Relaxed structures: Pnma GeSe(100) on P42/mnm SnO2(101)

3 cells of GeSe(100) on 2 of SnO2(101), with [001] along [010]; the film is strained by +4.0% and +0.9% in the plane and −1.4% along its normal. The learned potential PET-MAD placed the film on the substrate, for up to three pairs of terminations. DFT then relaxed up to 6 Å on each side of the interface, with the rest of the substrate held and the rest of the film rigid, and the same atoms of each slab alone.

The strained slab of Pnma GeSe(100) alone (30 Ge and 30 Se atoms), relaxed in r2SCAN+rVV10:
60
Lattice="4.7519 0 0 0 11.4633 0 0 0 38.4" pbc="T T F"
Ge 2.714 1.149 7.045
Ge 2.713 4.971 7.043
Ge 2.713 8.792 7.045
Se 4.417 3.061 7.272
Se 4.417 6.881 7.274
Se 4.418 10.702 7.272
Se 2.054 1.148 9.488
Se 2.056 4.97 9.487
Se 2.056 8.789 9.489
Ge 0.347 3.06 9.733
Ge 0.347 6.88 9.735
Ge 0.347 10.699 9.734
Ge 3.926 1.152 12.442
Ge 3.926 4.973 12.442
Ge 3.926 8.795 12.442
Se 2.237 3.055 12.743
Se 2.237 6.877 12.743
Se 2.237 10.698 12.743
Se 4.614 1.148 14.909
Se 4.614 4.969 14.909
Se 4.614 8.79 14.909
Ge 1.548 3.063 15.212
Ge 1.548 6.885 15.212
Ge 1.548 10.706 15.212
Ge 2.738 1.135 17.816
Ge 2.738 4.956 17.816
Ge 2.738 8.777 17.816
Se 4.423 3.052 18.12
Se 4.423 6.873 18.12
Se 4.423 10.694 18.12
Se 2.049 1.143 20.284
Se 2.049 4.964 20.284
Se 2.049 8.785 20.284
Ge 0.36 3.046 20.587
Ge 0.36 6.867 20.587
Ge 0.36 10.688 20.587
Ge 3.926 1.152 23.193
Ge 3.926 4.973 23.193
Ge 3.926 8.795 23.193
Se 2.237 3.055 23.494
Se 2.237 6.877 23.494
Se 2.237 10.698 23.494
Se 4.614 1.148 25.66
Se 4.614 4.969 25.66
Se 4.614 8.79 25.66
Ge 1.548 3.063 25.963
Ge 1.548 6.885 25.963
Ge 1.548 10.706 25.963
Ge 2.73 1.155 28.685
Ge 2.73 4.976 28.685
Ge 2.73 8.797 28.685
Se 4.428 3.064 28.939
Se 4.428 6.885 28.939
Se 4.428 10.706 28.939
Se 2.04 1.153 31.133
Se 2.04 4.974 31.133
Se 2.04 8.795 31.133
Ge 0.336 3.063 31.384
Ge 0.336 6.884 31.384
Ge 0.336 10.705 31.384
